Relaxed structures from a DFT study of the reaction CN* → C* + N* on Al/Ni-terminated NiAl(110) precovered with 10.7 O per nm²

They can include metastable forms and reference structures, such as a clean host or a free molecule. Learned potentials proposed many of the starting structures, and made any amorphous part.

A slab (Al32Ni32O10), relaxed in rev-vdW-DF2 with the first 32 atoms held:
74
Lattice="9.9787 0 0 -3.3262 9.408 0 0 0 20" pbc="T T F"
Ni 0 0 6
Al 2.495 0 6
Ni 4.989 0 6
Al 7.484 0 6
Al -0.832 2.352 6
Ni 1.663 2.352 6
Al 4.158 2.352 6
Ni 6.652 2.352 6
Ni -1.663 4.704 6
Al 0.832 4.704 6
Ni 3.326 4.704 6
Al 5.821 4.704 6
Al -2.495 7.056 6
Ni 0 7.056 6
Al 2.495 7.056 6
Ni 4.989 7.056 6
Al 0.832 1.176 8.037
Ni 3.326 1.176 8.037
Al 5.821 1.176 8.037
Ni 8.316 1.176 8.037
Ni 0 3.528 8.037
Al 2.495 3.528 8.037
Ni 4.989 3.528 8.037
Al 7.484 3.528 8.037
Al -0.832 5.88 8.037
Ni 1.663 5.88 8.037
Al 4.158 5.88 8.037
Ni 6.653 5.88 8.037
Ni -1.663 8.232 8.037
Al 0.832 8.232 8.037
Ni 3.326 8.232 8.037
Al 5.821 8.232 8.037
Al 7.52 0.055 9.932
Al 0.796 4.657 9.93
Al 4.176 2.335 10.05
Al -0.831 2.355 9.983
Al 5.796 4.721 10.047
Al 7.459 7.07 10.049
Al -0.81 9.392 10.048
Ni 0.057 0 10.117
Ni 1.716 2.316 10.094
Ni 6.63 2.408 10.117
Ni 3.341 4.696 10.123
Ni 8.261 4.745 10.095
Ni 4.968 7.037 10.129
Ni -0.017 7.07 10.125
Al 2.491 7.055 10.095
Ni 1.648 9.385 10.13
Ni 8.361 1.246 11.837
Ni -0.026 3.496 11.848
Ni 1.43 5.557 11.844
Ni 3.515 8.505 11.808
Ni 3.43 1.095 11.914
Ni 4.992 3.519 11.909
Ni 6.54 5.951 11.913
Ni -1.676 8.232 11.909
Al 0.776 1.196 12.447
Al 2.413 3.504 12.495
Al 7.519 3.484 12.452
Al -0.831 5.797 12.501
Al 3.935 6.014 12.651
Al 1.026 8.071 12.656
O 2.462 7.015 12.933
Al 6.095 1.03 13.23
O 2.189 1.927 13.225
O 3.757 4.368 13.232
O 7.735 5.061 13.228
O -0.466 7.353 13.237
Al 5.588 8.447 13.228
O 4.57 0.244 13.395
O 6.186 2.742 13.358
O 5.355 6.746 13.387
O -2.807 9.102 13.355
O 7.564 0.118 13.606
